Relaxed surfaces of WSnCu6Se8 (F-43m)

Miller indices refer to the conventional cell with roughly a = 11.2 Å. A slab's termination, or an adsorbate's site, needn't be the most stable one. Unless it was free, the lattice is the bulk crystal's, which may come from another functional.

A (110) slab (18 Cu, 24 Se, 3 Sn and 3 W atoms), relaxed in r2SCAN+rVV10:
48
Lattice="7.9342 0 0 0 11.2207 0 0 0 26.8591" pbc="T T F"
Se 0 4.153 7.172
Se 3.967 4.23 7.573
Cu 1.843 5.246 7.978
Cu 6.092 5.246 7.978
Se 2.089 1.317 9.322
Se 5.845 1.317 9.322
Sn 0 2.74 9.407
Cu 3.967 2.814 9.531
W 3.967 5.647 9.506
Se 1.983 7.038 9.52
Se 5.951 7.038 9.52
Cu 3.967 8.243 10.027
Cu 1.889 0.183 11.403
Cu 6.045 0.183 11.403
Se 3.967 4.251 11.447
Se 3.967 10.085 11.387
Se 0 4.29 11.503
Cu 1.995 5.619 11.456
Cu 5.939 5.619 11.456
Se 0 9.923 11.462
W 0 0.068 13.43
Se 1.947 1.472 13.43
Se 5.987 1.472 13.43
Cu 0 2.846 13.43
Se 1.872 6.997 13.43
Se 6.063 6.997 13.43
Cu 0 8.533 13.43
Sn 3.967 8.497 13.43
Se 0 4.29 15.356
Se 3.967 4.251 15.412
Cu 1.995 5.619 15.403
Cu 5.939 5.619 15.403
Se 0 9.923 15.397
Cu 1.889 0.183 15.456
Cu 6.045 0.183 15.456
Se 3.967 10.085 15.472
Cu 3.967 8.243 16.833
Cu 3.967 2.814 17.328
Se 1.983 7.038 17.339
Se 5.951 7.038 17.339
W 3.967 5.647 17.354
Se 2.089 1.317 17.538
Se 5.845 1.317 17.538
Sn 0 2.74 17.452
Cu 1.843 5.246 18.882
Cu 6.092 5.246 18.882
Se 3.967 4.23 19.286
Se 0 4.153 19.688

A (331) slab (24 Cu, 32 Se, 4 Sn and 4 W atoms), relaxed in r2SCAN+rVV10 with the first 32 atoms held:
64
Lattice="7.9342 0 0 3.9671 17.2923 0 0 0 26.7073" pbc="T T F"
Cu 1.956 2.269 11.178
Cu 5.978 2.269 11.178
Cu 3.967 10.884 11.214
Se 7.934 0.921 11.499
Se 5.927 9.54 11.53
Se 9.942 9.54 11.53
Se 3.967 1.01 11.615
W 3.967 8.191 11.848
Cu 3.967 5.498 12.483
Sn 7.934 5.461 12.492
Cu 5.978 14.113 12.518
Cu 9.89 14.113 12.518
Se 3.967 12.792 12.69
Se 2.092 4.021 12.831
Se 5.842 4.021 12.831
Se 7.934 12.764 12.833
Cu 2.011 8.64 13.752
Cu 5.923 8.64 13.752
Cu 7.934 17.255 13.788
Se 3.967 7.292 14.073
Se 5.975 15.911 14.105
Se 9.894 15.911 14.105
Se 7.934 7.381 14.189
W 7.934 14.562 14.422
Cu 1.956 3.192 15.093
Cu 5.978 3.192 15.093
Sn 3.967 11.832 15.066
Cu 7.934 11.869 15.057
Se 3.967 1.87 15.264
Se 7.934 1.842 15.407
Se 6.06 10.391 15.405
Se 9.809 10.391 15.405
Se 7.934 17.014 7.407
Se 3.967 17.185 7.776
Cu 2.123 0.975 7.895
Cu 5.811 0.975 7.895
Se 2.003 3.1 8.936
Se 5.932 3.1 8.936
Cu 7.934 4.35 9.044
W 7.934 1.757 9.272
Se 7.934 6.498 9.785
Cu 3.967 16.314 10.03
Sn 7.934 16.252 9.971
Se 5.852 14.848 10.215
Se 10.017 14.848 10.215
Se 3.967 6.332 10.258
Cu 1.945 7.53 10.33
Cu 5.99 7.53 10.33
Cu 7.934 5.968 15.974
Cu 5.928 14.994 16.328
Cu 9.941 14.994 16.328
Se 7.934 13.669 16.631
Se 1.999 4.938 16.73
Se 5.935 4.938 16.73
Se 3.967 13.678 16.777
W 7.934 3.588 17.029
Cu 7.934 0.8 17.568
Sn 3.967 0.774 17.667
Se 5.851 16.698 18.029
Se 10.017 16.698 18.029
Cu 2.12 3.508 18.613
Cu 5.815 3.508 18.613
Se 7.934 2.583 19.2
Se 3.967 2.599 19.603

A (221) slab (36 Cu, 48 Se, 6 Sn and 6 W atoms), relaxed in r2SCAN+rVV10 with the first 46 atoms held:
96
Lattice="7.9342 0 0 0 23.8027 0 0 0 28.3495" pbc="T T F"
Se 3.967 2.092 11.629
Se 0 13.909 11.569
Sn 0 6.612 12.019
Cu 3.967 6.648 12.007
Cu 0 18.477 12.032
Se 2.092 5.217 12.513
Se 5.842 5.217 12.513
Se 1.959 17.175 12.493
Se 5.975 17.175 12.493
Cu 2.011 9.909 12.929
Cu 5.923 9.909 12.929
W 0 15.868 12.954
Cu 2.011 21.828 12.98
Cu 5.923 21.828 12.98
Se 0 20.533 13.294
Se 3.967 8.603 13.394
Se 3.967 20.521 13.439
Se 0 8.704 13.499
Cu 3.967 1.286 13.902
Sn 3.967 13.224 13.89
Cu 0 13.26 13.877
Se 1.875 11.829 14.383
Se 6.06 11.829 14.383
Se 2.008 23.787 14.363
Se 5.927 23.787 14.363
Cu 1.956 16.521 14.799
Cu 5.978 16.521 14.799
W 3.967 22.48 14.825
Cu 1.956 4.637 14.85
Cu 5.978 4.637 14.85
Se 3.967 3.342 15.164
Se 0 3.33 15.309
Se 0 15.215 15.264
Se 3.967 15.316 15.369
Cu 3.967 19.872 15.747
Cu 0 7.898 15.773
Sn 0 19.836 15.76
Se 1.959 6.596 16.233
Se 5.975 6.596 16.233
Se 2.092 18.441 16.253
Se 5.842 18.441 16.253
W 0 5.289 16.695
Cu 2.011 11.249 16.721
Cu 5.923 11.249 16.721
Cu 2.011 23.132 16.669
Cu 5.923 23.132 16.669
Se 3.967 0.415 7.586
Se 0 0.614 7.968
Cu 2.121 1.708 7.962
Cu 5.813 1.708 7.962
Se 1.995 3.92 8.801
Se 5.939 3.92 8.801
Cu 0 5.195 8.777
W 0 2.616 9.277
Se 0 7.434 9.255
Se 3.967 7.382 9.728
Cu 1.924 8.568 9.704
Cu 6.01 8.568 9.704
Se 3.967 14.339 10.233
Sn 3.967 23.691 10.206
Cu 0 23.758 10.291
Se 1.887 22.318 10.613
Se 6.047 22.318 10.613
Se 2.007 10.722 10.682
Se 5.927 10.722 10.682
Cu 3.967 12.086 10.683
Cu 1.965 3.269 11.11
Cu 5.969 3.269 11.11
W 3.967 9.373 11.128
Cu 2.13 15.041 11.458
Cu 5.804 15.041 11.458
Se 0 1.977 11.579
Se 0 9.941 17.065
Se 3.967 9.92 17.148
Se 3.967 21.829 17.129
Se 0 21.898 17.233
Cu 3.967 14.11 17.3
Cu 0 2.586 17.61
Sn 3.967 2.594 17.666
Se 1.888 1.213 18.163
Se 6.046 1.213 18.163
Se 1.975 13.151 18.158
Se 5.96 13.151 18.158
Cu 2.014 5.88 18.546
Cu 5.921 5.88 18.546
W 3.967 11.828 18.588
Se 0 4.59 18.965
Se 3.967 4.638 19.168
Cu 3.967 9.109 19.412
Sn 0 9.07 19.544
Se 2.094 7.755 20.05
Se 5.84 7.755 20.05
Cu 1.841 11.896 20.163
Cu 6.093 11.896 20.163
Se 3.967 11.05 20.851
Se 0 11.091 21.256

A (111) slab (12 Cu, 16 Se, 2 Sn and 2 W atoms), relaxed in r2SCAN+rVV10 with the first 16 atoms held:
32
Lattice="7.9342 0 0 -3.9671 6.8713 0 0 0 25.2893" pbc="T T F"
Cu 0 2.322 10.564
Sn 3.967 2.29 10.587
Cu -1.956 5.71 10.564
Cu 1.956 5.71 10.564
Se 1.875 1.082 11.441
Se 6.06 1.082 11.441
Se 0 4.581 11.367
Se 3.967 4.707 11.441
Cu 2.011 1.161 13.848
Cu 5.923 1.161 13.848
Cu 3.967 4.549 13.848
Se 0 0 14.502
Se 3.967 0.028 14.646
Se 2.008 3.422 14.646
Se 5.927 3.422 14.646
W 3.967 2.29 15.445
Se 3.967 2.29 6.95
Cu 3.967 0.151 7.799
Cu 2.114 3.36 7.799
Cu 5.82 3.36 7.799
Se 0 2.304 8.173
Se -1.972 5.719 8.173
Se 1.972 5.719 8.173
W 0 4.581 8.972
Sn 0 0 17.127
Cu -1.964 3.447 17.068
Cu 1.964 3.447 17.068
Cu 0 6.849 17.068
Se 3.967 2.29 17.822
Se 0 2.4 17.964
Se -1.889 5.671 17.964
Se 1.889 5.671 17.964

A (311) slab (24 Cu, 32 Se, 4 Sn and 4 W atoms), relaxed in r2SCAN+rVV10 with the first 24 atoms held:
64
Lattice="7.9342 0 0 -3.9671 13.1575 0 0 0 28.2702" pbc="T T F"
W 0 0 12.045
Se 0 10.7 12.352
Se 2.092 4.154 12.538
Se 5.842 4.154 12.538
Se 3.967 10.794 12.463
Cu 1.956 1.769 12.879
Cu 5.978 1.769 12.879
Cu 0 8.356 12.926
Se 0 1.182 14.134
Se 3.967 1.327 14.136
Se -1.959 7.768 14.175
Se 1.959 7.768 14.175
Cu 3.967 11.978 14.547
Cu 1.956 5.407 14.594
Cu 5.978 5.407 14.594
Sn 0 11.961 14.582
W 0 7.177 15.428
Se 3.967 4.719 15.735
Se 0 4.814 15.846
Se -2.092 11.33 15.921
Se 2.092 11.33 15.921
Cu 3.967 2.376 16.309
Cu -1.956 8.946 16.262
Cu 1.956 8.946 16.262
Se 0 0.367 7.193
Se 2.023 6.633 7.415
Se 5.911 6.633 7.415
Sn 3.967 11.036 7.365
Cu 1.877 4.488 8.323
Cu 6.057 4.488 8.323
W 3.967 6.052 8.64
Cu 0 10.414 8.801
Se 0 3.357 8.981
Se 3.967 3.664 9.107
Se -2.169 10.179 9.153
Se 2.169 10.179 9.153
Cu 0 0.931 9.46
Cu -2.007 7.801 9.501
Cu 2.007 7.801 9.501
Se 0 7.343 10.747
Se 1.963 0.572 10.787
Se 5.971 0.572 10.787
Se 3.967 7.191 10.757
Sn 0 4.805 11.203
Cu 3.967 4.846 11.18
Cu -2.002 11.384 11.231
Cu 2.002 11.384 11.231
Se 3.967 8.417 17.421
Se 2.004 1.694 17.489
Se 5.93 1.694 17.489
Se 0 8.345 17.513
Cu 0 5.964 17.938
Sn 3.967 5.905 18.065
Cu -2.075 12.444 18.098
Cu 2.075 12.444 18.098
Cu 3.967 10.262 18.724
W 3.967 1.068 18.754
Cu 2.449 3.232 19.218
Cu 5.486 3.232 19.218
Se 0 11.923 19.247
Se 1.843 5.446 19.408
Se 6.092 5.446 19.408
Se 3.967 12.32 19.526
Se 3.967 2.314 20.766

A (100) slab (24 Cu, 32 Se, 4 Sn and 4 W atoms), relaxed in r2SCAN+rVV10 with the first 22 atoms held:
64
Lattice="7.9342 0 0 0 15.8685 0 0 0 26.0383" pbc="T T F"
Se 1.875 0 11.54
Se 6.06 0 11.54
Se 1.875 7.934 11.54
Se 6.06 7.934 11.54
Se 2.008 3.967 11.6
Se 5.927 3.967 11.6
Se 2.008 11.901 11.6
Se 5.927 11.901 11.6
Sn 3.967 0 13.019
Cu 3.967 3.967 12.98
Sn 3.967 7.934 13.019
Cu 3.967 11.901 12.98
Cu 0 0 13.058
Cu 0 7.934 13.058
Se 0 1.959 14.439
Se 0 5.975 14.439
Se 0 9.894 14.439
Se 0 13.909 14.439
Se 3.967 2.092 14.499
Se 3.967 5.842 14.499
Se 3.967 10.027 14.499
Se 3.967 13.776 14.499
Sn 1.313 3.968 7.747
Se 7.782 1.945 8.716
Se 7.783 5.991 8.721
Se 0.01 10.271 8.745
Se 0.008 13.534 8.748
Se 3.967 2.038 8.842
Se 3.967 5.893 8.844
Se 4.007 9.991 8.861
Se 4.006 13.809 8.86
Cu 0.647 8.101 9.204
Cu 0.65 15.704 9.199
Cu 1.882 2.024 10.104
Cu 1.885 5.911 10.106
W 3.962 3.964 10.207
Cu 1.903 9.972 10.163
Cu 6.082 9.968 10.157
W 3.98 11.9 10.21
Cu 1.904 13.832 10.163
Cu 6.079 13.835 10.158
Cu 5.91 2.016 10.254
Cu 5.908 5.919 10.256
Cu 1.954 6.024 15.803
Cu 5.981 6.024 15.803
W 0.001 7.945 15.842
W 0.002 15.854 15.82
Cu 1.925 2.022 15.926
Cu 6.009 2.021 15.924
Cu 1.942 10.054 15.891
Cu 5.99 10.051 15.891
Cu 1.932 13.762 15.861
Cu 6.001 13.768 15.857
Cu 3.962 11.288 16.778
Cu 3.967 3.107 16.957
Se 1.912 7.971 17.201
Se 6.025 7.97 17.201
Se 1.92 15.803 17.185
Se 6.017 15.804 17.185
Se 1.92 4.082 17.292
Se 6.014 4.081 17.289
Se 1.851 11.933 17.337
Se 6.073 11.936 17.329
Sn 0 2.608 18.36
